Relaxed crystal structures

GeSb3S6 (Cmc21), relaxed in r2SCAN+rVV10:
{"group": "Cmc2_1", "cell": {"a": 11.474, "b": 13.06, "c": 6.329}, "sites": [["Sb", "4a", 0, -0.0043, 0], ["Sb", "8b", 0.1794, 0.4021, 0.3217], ["Ge", "4a", 0, 0.2594, 0.7754], ["S", "4a", 0, 0.1993, 0.4548], ["S", "4a", 0, 0.4262, 0.7185], ["S", "8b", 0.2274, 0.0586, 0.4661], ["S", "8b", 0.1475, 0.1986, 0.978]]}

Bi3GeSe6 (Cmc21), relaxed in r2SCAN+rVV10:
{"group": "Cmc2_1", "cell": {"a": 11.57, "b": 14.322, "c": 6.835}, "sites": [["Bi", "4a", 0, 0.0924, 0], ["Bi", "8b", 0.1885, 0.4064, 0.1469], ["Ge", "4a", 0, 0.2993, 0.661], ["Se", "4a", 0, 0.2796, 0.3183], ["Se", "4a", 0, 0.4555, 0.7901], ["Se", "8b", 0.1616, 0.039, 0.3288], ["Se", "8b", 0.1652, 0.2322, 0.8285]]}

Bi3SnS6 (Cmc21), relaxed in r2SCAN+rVV10:
{"group": "Cmc2_1", "cell": {"a": 11, "b": 13.548, "c": 6.764}, "sites": [["Bi", "4a", 0, 0.1001, 0], ["Bi", "8b", 0.1908, 0.3899, 0.0647], ["Sn", "4a", 0, 0.3382, 0.5911], ["S", "4a", 0, 0.2677, 0.2422], ["S", "4a", 0, 0.4885, 0.8542], ["S", "8b", 0.1641, 0.0284, 0.2748], ["S", "8b", 0.1616, 0.2415, 0.7739]]}

PbBi3S6 (Cmc21), relaxed in r2SCAN+rVV10:
{"group": "Cmc2_1", "cell": {"a": 11.007, "b": 13.593, "c": 6.86}, "sites": [["Bi", "4a", 0, 0.1006, 0], ["Bi", "8b", 0.1923, 0.3914, 0.066], ["Pb", "4a", 0, 0.3344, 0.5936], ["S", "4a", 0, 0.2678, 0.2267], ["S", "4a", 0, 0.4894, 0.858], ["S", "8b", 0.1666, 0.0312, 0.2714], ["S", "8b", 0.1668, 0.2343, 0.7923]]}
